Relaxed crystal structures

Zr4PtC3 (P63/mmc), relaxed in r2SCAN:
{"group": "P6_3/mmc", "cell": {"a": 3.359, "c": 24.06}, "sites": [["Zr", "4e", 0, 0, 0.165], ["Zr", "4f", "1/3", "2/3", 0.0544], ["Pt", "2c", "1/3", "2/3", 0.25], ["C", "2a", 0, 0, 0], ["C", "4f", "1/3", "2/3", 0.6151]]}

Zr4Al4C7 (P-3m1), relaxed in r2SCAN:
{"group": "P-3m1", "cell": {"a": 3.339, "c": 19.114}, "sites": [["C", "1a", 0, 0, 0], ["Zr", "2d", "1/3", "2/3", 0.0708], ["C", "2d", "1/3", "2/3", 0.8573], ["Zr", "2c", 0, 0, 0.213], ["C", "2d", "1/3", "2/3", 0.2864], ["Al", "2d", "1/3", "2/3", 0.6666], ["C", "2d", "1/3", "2/3", 0.5652], ["Al", "2d", "1/3", "2/3", 0.4519]]}

Sc2Zr2Al4C7 (P-3m1), relaxed in r2SCAN:
{"group": "P-3m1", "cell": {"a": 3.339, "c": 18.973}, "sites": [["C", "1a", 0, 0, 0], ["Zr", "2d", "1/3", "2/3", 0.073], ["C", "2d", "1/3", "2/3", 0.8597], ["Sc", "2c", 0, 0, 0.2148], ["C", "2d", "1/3", "2/3", 0.2872], ["Al", "2d", "1/3", "2/3", 0.6693], ["C", "2d", "1/3", "2/3", 0.5652], ["Al", "2d", "1/3", "2/3", 0.451]]}

Zr4Be2Al2C7 (P-3m1), relaxed in r2SCAN:
{"group": "P-3m1", "cell": {"a": 3.274, "c": 19.026}, "sites": [["C", "1a", 0, 0, 0], ["Zr", "2d", "1/3", "2/3", 0.0721], ["C", "2d", "1/3", "2/3", 0.8554], ["Zr", "2c", 0, 0, 0.2166], ["C", "2d", "1/3", "2/3", 0.2899], ["Al", "2d", "1/3", "2/3", 0.6608], ["C", "2d", "1/3", "2/3", 0.5591], ["Be", "2d", "1/3", "2/3", 0.4694]]}

Zr4Be2Si2C7 (P-3m1), relaxed in r2SCAN:
{"group": "P-3m1", "cell": {"a": 3.228, "c": 18.797}, "sites": [["C", "1a", 0, 0, 0], ["Zr", "2d", "1/3", "2/3", 0.0719], ["C", "2d", "1/3", "2/3", 0.851], ["Zr", "2c", 0, 0, 0.2157], ["C", "2d", "1/3", "2/3", 0.3029], ["Si", "2d", "1/3", "2/3", 0.6547], ["C", "2d", "1/3", "2/3", 0.5601], ["Be", "2d", "1/3", "2/3", 0.4675]]}

Zr4C3As (P63/mmc), relaxed in PBEsol:
{"group": "P6_3/mmc", "cell": {"a": 3.371, "c": 23.312}, "sites": [["Zr", "4e", 0, 0, 0.1668], ["Zr", "4f", "1/3", "2/3", 0.0556], ["As", "2c", "1/3", "2/3", 0.25], ["C", "2a", 0, 0, 0], ["C", "4f", "1/3", "2/3", 0.6165]]}

Zr2Nb2C3As (P63/mmc), relaxed in r2SCAN:
{"group": "P6_3/mmc", "cell": {"a": 3.31, "c": 23.035}, "sites": [["Nb", "4e", 0, 0, 0.169], ["Zr", "4f", "1/3", "2/3", 0.0581], ["As", "2c", "1/3", "2/3", 0.25], ["C", "2a", 0, 0, 0], ["C", "4f", "1/3", "2/3", 0.62]]}

Zr2Nb2C3As (P63/mmc), relaxed in PBEsol:
{"group": "P6_3/mmc", "cell": {"a": 3.279, "c": 22.907}, "sites": [["Nb", "4e", 0, 0, 0.1684], ["Zr", "4f", "1/3", "2/3", 0.058], ["As", "2c", "1/3", "2/3", 0.25], ["C", "2a", 0, 0, 0], ["C", "4f", "1/3", "2/3", 0.6195]]}

Zr2Mo2C3As (P63/mmc), relaxed in PBEsol:
{"group": "P6_3/mmc", "cell": {"a": 3.208, "c": 22.876}, "sites": [["Mo", "4e", 0, 0, 0.169], ["Zr", "4f", "1/3", "2/3", 0.0598], ["As", "2c", "1/3", "2/3", 0.25], ["C", "2a", 0, 0, 0], ["C", "4f", "1/3", "2/3", 0.6212]]}

Zr2Ti2C3As (P63/mmc), relaxed in r2SCAN:
{"group": "P6_3/mmc", "cell": {"a": 3.293, "c": 22.545}, "sites": [["Ti", "4e", 0, 0, 0.1703], ["Zr", "4f", "1/3", "2/3", 0.059], ["As", "2c", "1/3", "2/3", 0.25], ["C", "2a", 0, 0, 0], ["C", "4f", "1/3", "2/3", 0.6241]]}

Zr4Nb2C5As (P63/mmc), relaxed in r2SCAN:
{"group": "P6_3/mmc", "cell": {"a": 3.317, "c": 33.925}, "sites": [["C", "2a", 0, 0, 0], ["Zr", "4f", "1/3", "2/3", 0.0401], ["C", "4f", "1/3", "2/3", 0.5804], ["Zr", "4e", 0, 0, 0.1198], ["C", "4f", "1/3", "2/3", 0.1617], ["Nb", "4f", "1/3", "2/3", 0.6952], ["As", "2b", 0, 0, 0.25]]}

Zr2Ta2C3As (P63/mmc), relaxed in PBEsol:
{"group": "P6_3/mmc", "cell": {"a": 3.274, "c": 22.887}, "sites": [["Ta", "4e", 0, 0, 0.1686], ["Zr", "4f", "1/3", "2/3", 0.0581], ["As", "2c", "1/3", "2/3", 0.25], ["C", "2a", 0, 0, 0], ["C", "4f", "1/3", "2/3", 0.6202]]}

ZrNbCAs (P-6m2), relaxed in r2SCAN:
{"group": "P-6m2", "cell": {"a": 3.399, "c": 12.23}, "sites": [["As", "1c", "1/3", "2/3", 0], ["Nb", "2i", "2/3", "1/3", 0.1473], ["C", "2g", 0, 0, 0.2415], ["Zr", "2h", "1/3", "2/3", 0.3439], ["As", "1f", "2/3", "1/3", 0.5]]}

Zr2Nb2C3As (P63/mmc), relaxed in r2SCAN:
{"group": "P6_3/mmc", "cell": {"a": 3.332, "c": 22.732}, "sites": [["Zr", "4e", 0, 0, 0.1639], ["Nb", "4f", "1/3", "2/3", 0.0529], ["As", "2c", "1/3", "2/3", 0.25], ["C", "2a", 0, 0, 0], ["C", "4f", "1/3", "2/3", 0.6107]]}

Zr2Nb2C3As (R-3m), relaxed in r2SCAN:
{"group": "R-3m", "cell": {"a": 3.319, "c": 68.857}, "sites": [["C", "3a", 0, 0, 0], ["C", "3b", 0, 0, 0.5], ["Nb", "6c", 0, 0, 0.3168], ["As", "6c", 0, 0, 0.3768], ["Nb", "6c", 0, 0, 0.2628], ["C", "6c", 0, 0, 0.087], ["Zr", "6c", 0, 0, 0.4409], ["C", "6c", 0, 0, 0.2063], ["Zr", "6c", 0, 0, 0.1469]]}
